Relaxed structures: In0.9375Al0.0625As0.875Sb0.125/In0.5Al0.5As0.25Sb0.75 on GaSb(001)

Each layer is strained to the substrate's lattice, and an alloy is one quasirandom cell.

Bulk In0.5Al0.5As0.25Sb0.75, strained in its (001) plane (8 Al, 4 As, 8 In and 12 Sb atoms), relaxed in r2SCAN+rVV10:
32
Lattice="8.6394 0 0 0 8.6394 0 0 0 12.657" pbc="T T T"
Al 4.35 4.336 0.664
Al 4.342 8.622 0.653
In 8.619 8.619 0.842
Al 8.608 4.338 0.856
Sb 2.211 4.398 2.239
Sb 6.419 4.3 2.343
Sb 2.31 8.573 2.339
Sb 6.324 0.033 2.445
Al 6.432 6.444 3.898
Al 2.21 6.453 3.882
In 2.279 2.2 3.968
Al 6.324 2.218 4.008
Sb 0.013 6.453 5.364
Sb 8.547 2.182 5.47
Sb 4.308 6.356 5.472
As 4.398 2.293 5.558
In 4.358 0.068 6.976
Al 4.258 4.243 7.086
In 8.602 8.603 7.128
In 0.073 4.349 7.217
As 2.324 4.3 8.623
Sb 2.217 0.015 8.72
Sb 6.337 4.399 8.724
Sb 6.416 8.546 8.833
In 2.301 2.275 10.323
In 2.308 6.362 10.298
In 6.364 2.187 10.405
Al 6.316 6.436 10.408
Sb 8.564 6.37 11.83
Sb 0.031 2.264 11.931
As 4.309 2.173 12.047
As 4.399 6.462 11.96

A superlattice of the two layers (15 Al, 27 As, 33 In and 21 Sb atoms), relaxed in r2SCAN:
96
Lattice="8.6394 0 0 0 8.6394 0 0 0 37.3401" pbc="T T T"
In 4.329 0.062 0.703
In 4.346 4.253 0.773
In 8.634 4.331 0.826
In 0.011 8.624 0.757
As 6.474 8.636 2.236
As 2.182 0.014 2.256
As 2.192 4.308 2.317
As 6.465 4.321 2.347
In 2.174 2.136 3.831
In 6.476 2.109 3.8
In 2.205 6.505 3.815
In 6.441 6.53 3.812
As 8.628 2.137 5.313
As 8.633 6.506 5.283
As 4.341 2.032 5.356
As 4.332 6.601 5.408
In 4.396 4.292 6.747
Al 4.329 0.024 6.829
In 8.548 4.33 6.772
In 0.003 8.633 6.858
As 2.284 0.035 8.263
As 6.366 0.022 8.265
Sb 2.167 4.308 8.379
As 6.458 4.299 8.365
In 6.377 6.51 9.809
In 6.457 2.128 9.896
In 2.282 6.617 9.898
In 2.177 2.045 9.985
As 4.339 2.128 11.491
As 8.617 2.112 11.459
As 4.352 6.513 11.496
Sb 8.625 6.522 11.453
In 0.006 4.229 13.039
In 4.311 4.316 12.976
In 4.34 0.005 13.06
In 8.615 0.086 13.132
As 2.181 4.307 14.547
As 6.454 4.301 14.525
As 2.174 0.017 14.598
As 6.458 0.026 14.633
In 2.191 2.178 16.115
In 6.437 2.197 16.118
In 2.156 6.467 16.093
In 6.472 6.451 16.066
As 8.631 2.253 17.592
As 8.615 6.399 17.611
As 4.333 6.479 17.639
As 4.316 2.169 17.704
Al 4.324 4.342 18.968
Al 8.612 4.311 18.96
Al 4.341 8.627 18.967
In 8.595 0.022 19.055
Sb 6.462 4.301 20.548
Sb 2.15 4.379 20.475
Sb 2.271 8.591 20.593
Sb 6.34 0.035 20.717
Al 2.174 6.447 22.109
Al 6.451 6.426 22.136
In 2.249 2.207 22.232
Al 6.337 2.237 22.248
Sb 0.008 6.444 23.632
Sb 4.298 6.351 23.684
Sb 8.532 2.185 23.75
As 4.395 2.301 23.791
In 4.356 0.064 25.206
Al 4.256 4.249 25.325
In 8.587 8.595 25.395
In 0.073 4.348 25.494
As 2.334 4.3 26.881
Sb 2.22 0.015 26.97
Sb 6.326 4.401 26.981
Sb 6.397 8.542 27.096
In 2.307 2.274 28.586
In 2.313 6.364 28.557
In 6.36 2.19 28.67
Al 6.313 6.431 28.674
Sb 8.566 6.355 30.09
Sb 0.033 2.274 30.194
As 4.399 6.454 30.23
As 4.309 2.172 30.325
Al 4.356 4.336 31.61
Al 4.34 8.613 31.583
In 8.632 8.613 31.739
Al 8.607 4.337 31.799
Sb 2.217 4.401 33.189
Sb 6.347 0.025 33.341
Sb 6.42 4.296 33.307
Sb 2.302 8.557 33.267
Al 2.199 6.453 34.842
Al 6.452 6.47 34.835
In 2.292 2.187 34.896
Al 6.339 2.174 34.942
Sb 0.008 6.459 36.34
Sb 8.565 2.176 36.404
Sb 4.325 6.45 36.4
As 4.409 2.182 36.475
